Relaxed structures: I4/mcm Ta2Ni(101) on Pbam PbZrO3(100)

4 cells of Ta2Ni(101) on 1 of PbZrO3(100), with [10-1] along [001]; the film is strained by +4.6% and −4.3% in the plane and +0.5% along its normal. The learned potential PET-MAD placed the film on the substrate, for up to three pairs of terminations. DFT then relaxed up to 6 Å on each side of the interface, with the rest of the substrate held and the rest of the film rigid, and the same atoms of each slab alone.

The interface (28 Ni, 84 O, 28 Pb, 56 Ta and 28 Zr atoms), relaxed in r2SCAN+rVV10:
224
Lattice="8.193 0 0 0 11.8044 0 0 0 48" pbc="T T F"
O 0.012 1.425 6.869
O 4.096 1.377 6.933
Zr 2.069 1.296 7.484
Zr 6.126 1.264 7.473
Pb 8.155 4.048 7.627
Pb 4.178 4.566 7.688
Pb 8.129 7.485 8.333
O 6.296 2.93 8.451
O 1.898 2.95 8.496
O 5.843 5.673 8.649
O 2.515 5.718 8.671
O 2.061 11.709 8.76
O 6.102 11.785 8.847
O 6.601 8.797 8.953
O 1.728 8.575 9.179
O 0.02 4.567 9.847
Pb 3.655 7.378 9.82
O 4.118 3.993 10.067
Zr 6.157 10.19 10.233
Zr 2.071 4.438 10.293
Zr 6.132 4.52 10.321
Zr 1.995 10.26 10.254
O 4.073 9.98 10.407
Pb 4.146 1.39 10.61
Pb 8.167 1.464 10.569
O 8.188 10.736 10.679
O 6.383 2.796 11.514
O 1.809 2.853 11.565
O 2.296 5.982 11.607
O 2.432 0.032 11.723
O 5.747 0.02 11.739
O 5.976 5.851 11.78
O 1.865 9.049 12.015
O 6.354 9.026 11.981
O 0 1.11 12.906
Pb 4.096 10.354 12.919
O 4.096 1.858 13.049
Pb 0 10.284 12.962
Zr 2.051 7.371 13.151
Zr 6.142 7.371 13.151
Zr 2.051 1.469 13.251
Zr 6.142 1.469 13.251
Pb 0 4.382 13.439
O 4.096 7.76 13.352
Pb 4.096 4.452 13.482
O 0 7.013 13.495
O 1.786 3.086 14.489
O 6.407 3.086 14.489
O 2.232 0 14.671
O 5.961 0 14.671
O 2.439 5.902 14.671
O 5.754 5.902 14.671
O 1.786 8.718 14.852
O 6.407 8.718 14.852
O 0 4.792 15.847
Pb 0 7.422 15.902
Pb 4.096 7.352 15.859
O 4.096 4.045 15.989
Zr 2.051 10.335 16.091
Zr 6.142 10.335 16.091
Zr 2.051 4.433 16.191
Zr 6.142 4.433 16.191
O 4.096 9.947 16.293
Pb 0 1.52 16.38
Pb 4.096 1.45 16.422
O 0 10.694 16.435
O 1.786 2.816 17.429
O 6.407 2.816 17.429
O 2.439 0 17.611
O 5.754 0 17.611
O 2.232 5.902 17.611
O 5.961 5.902 17.611
O 1.786 8.989 17.793
O 6.407 8.989 17.793
O 0 1.11 18.787
Pb 0 10.284 18.842
Pb 4.096 10.354 18.8
O 4.096 1.858 18.93
Zr 2.051 7.371 19.031
Zr 6.142 7.371 19.031
Zr 2.051 1.469 19.131
Zr 6.142 1.469 19.131
O 4.096 7.76 19.233
Pb 0 4.382 19.32
Pb 4.096 4.452 19.363
O 0 7.013 19.375
O 1.786 3.086 20.37
O 6.407 3.086 20.37
O 2.232 0 20.551
O 5.961 0 20.551
O 2.439 5.902 20.551
O 5.754 5.902 20.551
O 1.786 8.718 20.733
O 6.407 8.718 20.733
O 0 4.792 21.727
Pb 4.096 7.352 21.74
Pb 0 7.422 21.783
O 4.096 4.045 21.87
Zr 2.051 10.335 21.971
Zr 6.142 10.335 21.971
Zr 2.051 4.433 22.071
Zr 6.142 4.433 22.071
O 4.096 9.947 22.173
Pb 4.22 1.411 22.311
O 0.008 10.551 22.309
Pb 8.116 1.409 22.384
O 2.285 0.301 23.189
O 6.513 2.901 23.393
O 2.14 5.983 23.373
O 5.953 0.092 23.485
O 1.639 3.014 23.513
O 6.263 8.892 23.589
O 6.198 5.764 23.711
O 1.951 9.114 23.781
Pb 4.19 10.042 24.61
Pb 0.018 10.075 24.696
Zr 2.068 1.452 24.849
O 4.1 1.787 24.769
Zr 2.042 7.252 24.847
O 8.155 1.272 24.891
Pb 7.854 4.369 24.889
O 4.083 7.745 24.942
Zr 6.139 7.39 25.043
O 0.006 7.493 25.072
Zr 6.104 1.552 25.2
O 2.111 11.306 25.594
O 6.27 3.305 26.077
O 6.185 9.161 26.279
Pb 4.223 4.354 26.622
O 2.263 6.274 26.563
O 5.834 6.22 26.914
O 2.263 1.681 27.061
O 5.789 0.642 27.206
Zr 2.362 11.304 27.485
O 1.777 9.291 27.563
Zr 6.421 10.405 27.694
O 4.3 10.594 28.124
O 0.194 11.25 28.077
Pb 0.185 4.563 28.221
Pb 3.146 7.428 28.192
Ta 2.062 2.475 28.807
Ta 5.85 6.303 28.853
Ta 5.017 0.933 29.073
Ta 0.873 9.45 29.303
Ni 6.908 2.708 29.481
Ni 2.578 5.244 29.45
Ni 6.736 8.624 29.613
Ta 0.141 0.606 29.783
Ni 2.636 0.012 29.866
Ta 4.507 3.693 29.926
Ta 4.299 9.69 29.995
Ta 0.234 6.683 30.098
Ta 6.882 4.714 31.194
Ta 2.661 7.678 31.172
Ta 6.783 10.699 31.159
Ta 2.927 1.869 31.344
Ni 0.356 2.694 31.316
Ni 4.34 5.712 31.357
Ni 4.389 11.607 31.496
Ni 0.168 8.649 31.577
Ta 5.962 1.829 31.735
Ta 1.853 4.686 31.675
Ta 5.881 7.622 31.761
Ta 1.796 10.614 31.845
Ta 0.182 0.76 32.992
Ta 4.347 3.717 33.025
Ta 0.208 6.555 33.034
Ta 4.274 9.539 33.009
Ni 1.794 2.753 33.395
Ni 5.899 5.69 33.377
Ni 1.78 8.607 33.403
Ni 5.887 11.606 33.389
Ta 7.532 3.644 33.712
Ta 3.394 6.598 33.714
Ta 7.484 9.582 33.749
Ta 3.441 0.698 33.771
Ta 5.825 1.824 34.937
Ta 1.728 4.776 34.937
Ta 5.825 7.727 34.937
Ta 1.728 10.678 34.937
Ni 3.331 2.775 35.288
Ni 7.427 5.726 35.288
Ni 3.331 8.677 35.288
Ni 7.427 11.628 35.288
Ta 0.835 1.83 35.638
Ta 4.931 4.781 35.638
Ta 0.835 7.732 35.638
Ta 4.931 10.683 35.638
Ta 3.292 0.755 36.826
Ta 7.389 3.706 36.826
Ta 3.292 6.657 36.826
Ta 7.389 9.608 36.826
Ni 4.892 2.761 37.19
Ni 0.795 5.712 37.19
Ni 4.892 8.663 37.19
Ni 0.795 11.614 37.19
Ta 6.481 0.734 37.526
Ta 2.385 3.685 37.526
Ta 6.481 6.636 37.526
Ta 2.385 9.588 37.526
Ta 0.721 1.833 38.76
Ta 4.817 4.784 38.76
Ta 0.721 7.735 38.76
Ta 4.817 10.686 38.76
Ni 6.465 2.77 39.057
Ni 2.368 5.722 39.057
Ni 6.465 8.673 39.057
Ni 2.368 11.624 39.057
Ta 3.965 1.824 39.436
Ta 8.062 4.775 39.436
Ta 3.965 7.726 39.436
Ta 8.062 10.677 39.436
Ta 6.422 0.715 40.516
Ta 2.325 3.666 40.516
Ta 6.422 6.617 40.516
Ta 2.325 9.569 40.516
Ni 8.028 2.702 41.01
Ni 3.931 5.653 41.01
Ni 8.028 8.604 41.01
Ni 3.931 11.555 41.01
Ta 1.523 0.757 41.135
Ta 5.62 3.709 41.135
Ta 1.523 6.66 41.135
Ta 5.62 9.611 41.135

The strained slab of I4/mcm Ta2Ni(101) alone (28 Ni and 56 Ta atoms), relaxed in r2SCAN+rVV10:
84
Lattice="8.193 0 0 0 11.8044 0 0 0 25.6" pbc="T T F"
Ta 5.316 0.622 6.934
Ta 1.219 3.573 6.934
Ta 5.316 6.524 6.934
Ta 1.219 9.475 6.934
Ni 6.935 2.668 7.043
Ni 2.838 5.619 7.043
Ni 6.935 8.57 7.043
Ni 2.839 11.521 7.043
Ta 0.356 0.665 7.522
Ta 4.452 3.617 7.522
Ta 0.356 6.567 7.522
Ta 4.452 9.518 7.522
Ta 2.815 1.786 8.614
Ta 6.912 4.737 8.614
Ta 2.815 7.688 8.614
Ta 6.912 10.639 8.613
Ni 0.3 2.724 9.008
Ni 4.396 5.675 9.008
Ni 0.3 8.626 9.008
Ni 4.396 11.577 9.008
Ta 6.021 1.801 9.312
Ta 1.924 4.752 9.312
Ta 6.021 7.703 9.312
Ta 1.924 10.654 9.312
Ta 0.24 0.685 10.551
Ta 4.336 3.636 10.551
Ta 0.239 6.587 10.551
Ta 4.336 9.539 10.551
Ni 1.855 2.703 10.885
Ni 5.951 5.654 10.885
Ni 1.855 8.605 10.885
Ni 5.951 11.556 10.885
Ta 3.47 0.699 11.246
Ta 7.566 3.65 11.246
Ta 3.47 6.602 11.246
Ta 7.566 9.553 11.246
Ta 5.884 1.799 12.448
Ta 1.787 4.75 12.448
Ta 5.884 7.701 12.448
Ta 1.787 10.652 12.448
Ni 3.389 2.749 12.799
Ni 7.486 5.7 12.799
Ni 3.389 8.651 12.799
Ni 7.486 11.602 12.799
Ta 0.893 1.804 13.15
Ta 4.99 4.755 13.15
Ta 0.893 7.706 13.15
Ta 4.99 10.657 13.15
Ta 3.351 0.729 14.338
Ta 7.447 3.68 14.338
Ta 3.351 6.631 14.338
Ta 7.447 9.582 14.338
Ni 4.95 2.735 14.702
Ni 0.854 5.686 14.702
Ni 4.95 8.638 14.702
Ni 0.854 11.589 14.702
Ta 6.54 0.708 15.037
Ta 2.443 3.659 15.037
Ta 6.54 6.611 15.037
Ta 2.443 9.562 15.037
Ta 0.779 1.807 16.271
Ta 4.876 4.758 16.271
Ta 0.779 7.709 16.271
Ta 4.876 10.66 16.271
Ni 6.523 2.745 16.569
Ni 2.427 5.696 16.569
Ni 6.523 8.647 16.569
Ni 2.427 11.598 16.569
Ta 4.024 1.798 16.947
Ta 8.12 4.749 16.947
Ta 4.024 7.7 16.947
Ta 8.12 10.651 16.947
Ta 6.481 0.689 18.027
Ta 2.384 3.64 18.027
Ta 6.481 6.592 18.027
Ta 2.384 9.543 18.027
Ni 8.086 2.676 18.521
Ni 3.99 5.627 18.521
Ni 8.086 8.578 18.521
Ni 3.99 11.53 18.521
Ta 1.582 0.732 18.647
Ta 5.678 3.683 18.647
Ta 1.582 6.634 18.647
Ta 5.678 9.585 18.647

The interface (28 Ni, 84 O, 28 Pb, 56 Ta and 28 Zr atoms), relaxed in r2SCAN+rVV10:
224
Lattice="8.193 0 0 0 11.8044 0 0 0 50.4" pbc="T T F"
O 0.012 1.425 7.638
O 4.096 1.377 7.702
Zr 6.126 1.264 8.242
Zr 2.069 1.296 8.254
Pb 8.155 4.048 8.397
Pb 4.178 4.566 8.457
Pb 8.129 7.485 9.103
O 6.296 2.93 9.22
O 1.898 2.95 9.266
O 2.515 5.718 9.44
O 5.843 5.673 9.419
O 2.061 11.709 9.529
O 6.102 11.785 9.616
O 6.601 8.797 9.723
O 1.728 8.575 9.948
O 0.02 4.567 10.616
Pb 3.655 7.378 10.589
O 4.118 3.993 10.837
Zr 6.157 10.19 11.002
Zr 1.995 10.26 11.023
Zr 2.071 4.438 11.062
Zr 6.132 4.52 11.09
O 4.073 9.98 11.176
Pb 8.167 1.464 11.338
Pb 4.146 1.39 11.379
O 8.188 10.736 11.448
O 6.383 2.796 12.283
O 1.809 2.853 12.335
O 2.296 5.982 12.376
O 2.432 0.032 12.492
O 5.747 0.02 12.509
O 5.976 5.851 12.549
O 1.865 9.049 12.784
O 6.354 9.026 12.75
O 0 1.11 13.676
Pb 0 10.284 13.731
Pb 4.096 10.354 13.688
O 4.096 1.858 13.818
Zr 2.051 7.371 13.92
Zr 6.142 7.371 13.92
Zr 2.051 1.469 14.02
Zr 6.142 1.469 14.02
O 4.096 7.76 14.121
Pb 0 4.382 14.209
Pb 4.096 4.452 14.251
O 0 7.013 14.264
O 1.786 3.086 15.258
O 6.407 3.086 15.258
O 2.232 0 15.44
O 5.961 0 15.44
O 2.439 5.902 15.44
O 5.754 5.902 15.44
O 1.786 8.718 15.622
O 6.407 8.718 15.622
O 0 4.792 16.616
Pb 4.096 7.352 16.629
Pb 0 7.422 16.671
O 4.096 4.045 16.758
Zr 2.051 10.335 16.86
Zr 6.142 10.335 16.86
Zr 2.051 4.433 16.96
Zr 6.142 4.433 16.96
Pb 0 1.52 17.149
O 4.096 9.947 17.062
Pb 4.096 1.45 17.192
O 0 10.694 17.204
O 1.786 2.816 18.199
O 6.407 2.816 18.199
O 2.439 0 18.38
O 5.754 0 18.38
O 2.232 5.902 18.38
O 5.961 5.902 18.38
O 1.786 8.989 18.562
O 6.407 8.989 18.562
O 0 1.11 19.556
Pb 0 10.284 19.612
Pb 4.096 10.354 19.569
O 4.096 1.858 19.699
Zr 2.051 7.371 19.8
Zr 6.142 7.371 19.8
Zr 2.051 1.469 19.9
Zr 6.142 1.469 19.9
O 4.096 7.76 20.002
Pb 0 4.382 20.089
Pb 4.096 4.452 20.132
O 0 7.013 20.145
O 1.786 3.086 21.139
O 6.407 3.086 21.139
O 2.232 0 21.32
O 5.961 0 21.32
O 2.439 5.902 21.32
O 5.754 5.902 21.32
O 1.786 8.718 21.502
O 6.407 8.718 21.502
O 0 4.792 22.496
Pb 4.096 7.352 22.509
O 4.096 4.045 22.639
Pb 0 7.422 22.552
Zr 2.051 10.335 22.741
Zr 6.142 10.335 22.741
Zr 2.051 4.433 22.841
Zr 6.142 4.433 22.841
O 4.096 9.947 22.942
Pb 0.026 1.549 23.01
Pb 4.172 1.443 23.058
O 0.013 10.652 23.111
O 6.312 2.682 23.914
O 2.274 6.007 24.09
O 1.81 2.909 24.224
O 5.722 11.792 24.224
O 2.419 0.066 24.252
O 6.327 8.919 24.341
O 5.871 5.672 24.496
O 1.963 9.108 24.59
O 0.029 1.091 25.288
Pb 3.967 10.314 25.394
Pb 0.152 10.425 25.474
Zr 1.997 7.208 25.607
Zr 6.183 7.434 25.566
Zr 6.183 1.471 25.749
O 4.07 1.778 25.74
O 8.172 7.094 25.725
Zr 2.036 1.526 25.816
O 4.093 7.655 25.92
Pb 4.426 4.332 26.176
O 6.377 3.212 26.687
Pb 0.189 4.335 26.681
O 1.964 11.575 26.901
O 6.457 11.73 27.041
O 2.338 6.06 27.183
O 6.192 8.416 27.379
O 1.426 2.439 27.781
O 5.141 5.274 28.169
O 2.027 8.957 28.221
Zr 6.374 10.17 28.175
Pb 3.841 7.344 28.287
O 4.304 10.709 28.541
Zr 2.196 10.918 28.728
Pb 7.919 6.157 29.034
O 0.017 10.061 29.143
Ta 1.167 2.402 29.738
Ta 5.214 5.105 30.044
Ta 1.188 8.422 29.98
Ta 4.832 11.216 30.387
Ta 7.562 10.319 31.085
Ta 3.389 1.546 31.157
Ta 7.715 4.163 31.18
Ta 3.615 7.176 31.245
Ni 1.079 0.431 31.325
Ni 1.125 6.287 31.375
Ni 5.197 3.199 31.47
Ni 5.183 9.176 31.517
Ta 2.595 4.25 31.599
Ta 6.82 1.3 31.698
Ta 6.732 7.182 31.677
Ta 2.628 10.19 31.828
Ta 0.987 8.298 32.937
Ta 1.044 2.411 32.978
Ta 5.107 5.313 33.001
Ta 5.17 11.299 33.124
Ni 6.719 3.29 33.348
Ni 2.606 6.265 33.344
Ni 6.743 9.224 33.331
Ni 2.605 0.394 33.353
Ta 0.139 5.355 33.648
Ta 4.199 2.42 33.74
Ta 4.248 8.317 33.722
Ta 0.126 11.273 33.701
Ta 6.655 1.305 34.91
Ta 2.538 4.262 34.901
Ta 6.655 7.19 34.867
Ta 2.538 10.144 34.901
Ni 0.059 3.323 35.242
Ni 4.16 6.257 35.245
Ni 0.057 9.212 35.246
Ni 4.127 0.368 35.277
Ta 1.649 1.302 35.601
Ta 5.746 4.253 35.601
Ta 1.649 7.204 35.601
Ta 5.746 10.155 35.601
Ta 4.103 2.378 36.809
Ta 0.006 5.329 36.809
Ta 4.103 8.28 36.809
Ta 0.006 11.231 36.809
Ni 5.705 0.377 37.16
Ni 1.609 3.328 37.16
Ni 5.705 6.279 37.16
Ni 1.609 9.23 37.16
Ta 7.306 2.383 37.51
Ta 3.209 5.334 37.51
Ta 7.306 8.285 37.51
Ta 3.209 11.236 37.51
Ta 1.562 1.294 38.691
Ta 5.658 4.245 38.691
Ta 1.562 7.196 38.691
Ta 5.658 10.147 38.691
Ni 7.274 0.362 39.06
Ni 3.178 3.313 39.06
Ni 7.274 6.264 39.06
Ni 3.178 9.216 39.06
Ta 4.772 1.302 39.39
Ta 0.676 4.253 39.39
Ta 4.772 7.204 39.39
Ta 0.676 10.155 39.39
Ta 7.268 2.34 40.703
Ta 3.172 5.291 40.703
Ta 7.268 8.242 40.703
Ta 3.172 11.193 40.703
Ni 0.616 0.374 40.979
Ni 4.712 3.325 40.979
Ni 0.616 6.276 40.979
Ni 4.712 9.227 40.979
Ta 2.21 2.362 41.218
Ta 6.307 5.313 41.218
Ta 2.21 8.264 41.218
Ta 6.307 11.215 41.218
Ta 4.694 1.317 42.276
Ta 0.598 4.268 42.276
Ta 4.694 7.219 42.276
Ta 0.598 10.17 42.276
Ni 2.333 0.41 42.754
Ni 6.43 3.361 42.754
Ni 2.333 6.312 42.754
Ni 6.43 9.263 42.754

The strained slab of I4/mcm Ta2Ni(101) alone (28 Ni and 56 Ta atoms), relaxed in r2SCAN+rVV10:
84
Lattice="8.193 0 0 0 11.8044 0 0 0 25.6" pbc="T T F"
Ta 1.07 2.383 6.54
Ta 5.167 5.334 6.54
Ta 1.071 8.285 6.54
Ta 5.167 11.236 6.54
Ta 3.596 1.4 7.5
Ta 7.692 4.351 7.5
Ta 3.596 7.303 7.5
Ta 7.692 10.254 7.5
Ni 1.099 0.363 7.738
Ni 5.196 3.314 7.738
Ni 1.099 6.265 7.738
Ni 5.196 9.216 7.739
Ta 6.744 1.326 7.968
Ta 2.647 4.277 7.968
Ta 6.744 7.228 7.968
Ta 2.647 10.18 7.968
Ta 1.015 2.42 9.308
Ta 5.112 5.371 9.308
Ta 1.015 8.322 9.308
Ta 5.112 11.273 9.308
Ni 2.624 0.38 9.636
Ni 6.72 3.331 9.636
Ni 2.624 6.282 9.636
Ni 6.72 9.233 9.636
Ta 4.245 2.421 10.023
Ta 0.148 5.372 10.023
Ta 4.245 8.323 10.023
Ta 0.148 11.275 10.023
Ta 6.661 1.308 11.196
Ta 2.564 4.259 11.196
Ta 6.661 7.21 11.196
Ta 2.564 10.162 11.196
Ni 4.161 0.365 11.556
Ni 0.065 3.317 11.556
Ni 4.161 6.268 11.556
Ni 0.065 9.219 11.556
Ta 1.663 1.306 11.907
Ta 5.759 4.257 11.907
Ta 1.663 7.208 11.907
Ta 5.759 10.16 11.907
Ta 4.116 2.382 13.115
Ta 0.02 5.334 13.115
Ta 4.116 8.285 13.115
Ta 0.02 11.236 13.115
Ni 5.718 0.382 13.466
Ni 1.622 3.333 13.466
Ni 5.718 6.284 13.466
Ni 1.622 9.235 13.466
Ta 7.319 2.388 13.817
Ta 3.223 5.339 13.817
Ta 7.319 8.29 13.817
Ta 3.223 11.241 13.817
Ta 1.575 1.299 14.998
Ta 5.672 4.25 14.998
Ta 1.575 7.201 14.998
Ta 5.672 10.152 14.998
Ni 7.288 0.367 15.367
Ni 3.191 3.318 15.367
Ni 7.288 6.269 15.367
Ni 3.191 9.22 15.367
Ta 4.786 1.306 15.697
Ta 0.689 4.258 15.697
Ta 4.786 7.209 15.697
Ta 0.689 10.16 15.697
Ta 7.282 2.345 17.01
Ta 3.185 5.296 17.01
Ta 7.282 8.247 17.01
Ta 3.185 11.198 17.01
Ni 0.629 0.378 17.286
Ni 4.725 3.33 17.286
Ni 0.629 6.281 17.286
Ni 4.725 9.232 17.286
Ta 2.224 2.367 17.525
Ta 6.32 5.318 17.525
Ta 2.224 8.269 17.525
Ta 6.32 11.22 17.525
Ta 4.708 1.321 18.583
Ta 0.611 4.272 18.583
Ta 4.708 7.223 18.583
Ta 0.611 10.175 18.583
Ni 2.347 0.415 19.061
Ni 6.443 3.366 19.061
Ni 2.347 6.317 19.061
Ni 6.443 9.268 19.061

The interface (28 Ni, 84 O, 28 Pb, 56 Ta and 28 Zr atoms), relaxed in r2SCAN+rVV10:
224
Lattice="8.193 0 0 0 11.8044 0 0 0 48" pbc="T T F"
O 0.007 1.377 6.593
O 4.104 1.502 6.648
Zr 2.041 1.475 7.186
Zr 6.163 1.473 7.186
Pb 8.182 10.057 7.27
Pb 4.089 4.586 7.46
O 2.058 3.02 8.297
O 6.141 3.011 8.306
O 6.246 11.742 8.382
O 1.964 11.758 8.398
O 2.587 5.87 8.589
O 5.597 5.867 8.589
O 1.409 8.964 8.572
O 6.775 8.955 8.573
Pb 4.096 7.162 9.736
Pb 8.192 7.52 9.671
O 4.095 3.99 9.935
O 8.192 4.584 9.93
Zr 2.071 10.354 9.945
Zr 6.12 10.352 9.947
Zr 1.996 4.463 9.974
Zr 6.194 4.461 9.973
O 4.096 9.983 10.066
Pb 8.191 1.55 10.214
Pb 4.093 1.709 10.284
O 0 10.818 10.358
O 1.896 2.721 11.203
O 6.296 2.724 11.207
O 2.292 5.879 11.458
O 5.897 5.881 11.456
O 1.703 8.872 11.474
O 6.491 8.872 11.473
O 2.407 11.7 11.519
O 5.786 11.702 11.515
O 0 1.11 12.594
Pb 0 10.284 12.649
Pb 4.096 10.354 12.607
O 4.096 1.858 12.737
Zr 2.051 7.371 12.838
Zr 6.142 7.371 12.838
Zr 2.051 1.469 12.938
Zr 6.142 1.469 12.938
O 4.096 7.76 13.04
Pb 0 4.382 13.127
Pb 4.096 4.452 13.17
O 0 7.013 13.182
O 1.786 3.086 14.177
O 6.407 3.086 14.177
O 2.232 0 14.358
O 5.961 0 14.358
O 2.439 5.902 14.358
O 5.754 5.902 14.358
O 1.786 8.718 14.54
O 6.407 8.718 14.54
O 0 4.792 15.534
Pb 4.096 7.352 15.547
Pb 0 7.422 15.59
O 4.096 4.045 15.677
Zr 2.051 10.335 15.779
Zr 6.142 10.335 15.779
Zr 2.051 4.433 15.878
Zr 6.142 4.433 15.878
O 4.096 9.947 15.98
Pb 0 1.52 16.067
Pb 4.096 1.45 16.11
O 0 10.694 16.123
O 1.786 2.816 17.117
O 6.407 2.816 17.117
O 2.439 0 17.299
O 5.754 0 17.299
O 2.232 5.902 17.299
O 5.961 5.902 17.299
O 1.786 8.989 17.48
O 6.407 8.989 17.48
O 0 1.11 18.474
Pb 0 10.284 18.53
Pb 4.096 10.354 18.487
O 4.096 1.858 18.617
Zr 2.051 7.371 18.719
Zr 6.142 7.371 18.719
Zr 2.051 1.469 18.819
Zr 6.142 1.469 18.819
O 4.096 7.76 18.92
Pb 0 4.382 19.008
Pb 4.096 4.452 19.05
O 0 7.013 19.063
O 1.786 3.086 20.057
O 6.407 3.086 20.057
O 2.232 0 20.239
O 5.961 0 20.239
O 2.439 5.902 20.239
O 5.754 5.902 20.239
O 1.786 8.718 20.421
O 6.407 8.718 20.421
O 0 4.792 21.415
Pb 4.096 7.352 21.427
Pb 0 7.422 21.47
O 4.096 4.045 21.557
Zr 2.051 10.335 21.659
Zr 6.142 10.335 21.659
Zr 2.051 4.433 21.759
Zr 6.142 4.433 21.759
O 4.096 9.947 21.861
Pb 4.09 1.344 21.954
Pb 8.19 1.423 22.033
O 8.189 10.624 22.013
O 2.359 0.14 23.052
O 5.805 0.117 23.076
O 6.54 2.953 23.144
O 1.636 2.968 23.174
O 2.254 5.893 23.166
O 5.957 5.878 23.215
O 1.862 9.081 23.42
O 6.322 9.072 23.424
O 8.178 0.956 24.332
Pb 4.096 10.035 24.288
O 4.09 7.729 24.365
Pb 0.007 10.158 24.366
O 4.077 1.908 24.463
Pb 4.113 4.623 24.538
Zr 2.058 1.442 24.701
Zr 6.099 1.452 24.698
Pb -0.001 4.277 24.659
Zr 2.043 7.323 24.704
O 8.181 7.261 24.738
Zr 6.131 7.355 24.731
O 1.378 2.847 26.047
O 6.728 2.936 25.965
O 2.607 5.798 25.981
O 5.511 5.886 26.044
O 2.337 11.7 26.019
O 5.846 0.104 26.223
O 2.136 8.702 26.322
O 6.048 8.806 26.371
Zr 2.13 10.307 27.31
Zr 6.186 10.407 27.373
Pb 8.114 2.567 27.595
Pb 4.043 5.879 27.613
O 0.098 10.767 27.743
O 4.05 10.235 28.291
Ta 0.587 5.299 29.643
Ta 4.424 8.585 29.588
Ta 0.278 11.422 29.594
Ta 4.519 2.472 29.665
Ni 2.099 1.523 29.81
Ni 6.257 4.591 29.784
Ni 2.055 7.455 29.815
Ni 6.249 10.286 30.03
Ta 3.666 11.358 30.08
Ta 7.763 2.507 30.33
Ta 3.682 5.454 30.338
Ta 7.85 8.377 30.333
Ta 6.111 0.642 31.391
Ta 2.046 3.583 31.401
Ta 6.146 6.572 31.429
Ta 2.071 9.579 31.381
Ni 3.646 1.612 31.747
Ni 7.75 4.597 31.764
Ni 3.661 7.544 31.752
Ni 7.782 10.462 31.835
Ta 5.289 3.634 32.045
Ta 1.154 0.7 32.115
Ta 1.198 6.573 32.074
Ta 5.234 9.52 32.172
Ta 7.684 2.533 33.335
Ta 3.61 5.467 33.314
Ta 7.702 8.402 33.314
Ta 3.567 11.383 33.304
Ni 5.184 1.591 33.653
Ni 1.103 4.543 33.657
Ni 5.2 7.478 33.675
Ni 1.108 10.444 33.675
Ta 2.714 2.533 34.016
Ta 6.812 5.472 34.032
Ta 2.721 8.442 34.007
Ta 6.808 11.385 34.019
Ta 1.03 0.687 35.223
Ta 5.127 3.638 35.223
Ta 1.03 6.589 35.223
Ta 5.127 9.54 35.223
Ni 6.729 1.637 35.574
Ni 2.633 4.588 35.574
Ni 6.729 7.539 35.574
Ni 2.633 10.49 35.574
Ta 4.233 0.692 35.925
Ta 0.137 3.643 35.925
Ta 4.233 6.594 35.925
Ta 0.137 9.545 35.925
Ta 2.594 2.568 37.113
Ta 6.691 5.519 37.113
Ta 2.594 8.47 37.113
Ta 6.691 11.421 37.113
Ni 0.098 1.624 37.476
Ni 4.194 4.575 37.476
Ni 0.098 7.526 37.476
Ni 4.194 10.477 37.476
Ta 5.783 2.548 37.812
Ta 1.687 5.499 37.812
Ta 5.783 8.45 37.812
Ta 1.687 11.401 37.812
Ta 4.119 0.695 39.046
Ta 0.023 3.646 39.046
Ta 4.119 6.597 39.046
Ta 0.023 9.548 39.046
Ni 1.67 1.633 39.344
Ni 5.767 4.584 39.344
Ni 1.67 7.535 39.344
Ni 5.767 10.486 39.344
Ta 7.364 0.686 39.722
Ta 3.267 3.637 39.722
Ta 7.364 6.588 39.722
Ta 3.267 9.539 39.722
Ta 5.724 2.529 40.802
Ta 1.627 5.48 40.802
Ta 5.724 8.431 40.802
Ta 1.627 11.382 40.802
Ni 3.233 1.564 41.296
Ni 7.33 4.515 41.296
Ni 3.233 7.466 41.296
Ni 7.33 10.418 41.296
Ta 0.825 2.571 41.422
Ta 4.922 5.522 41.422
Ta 0.825 8.473 41.422
Ta 4.922 11.424 41.422
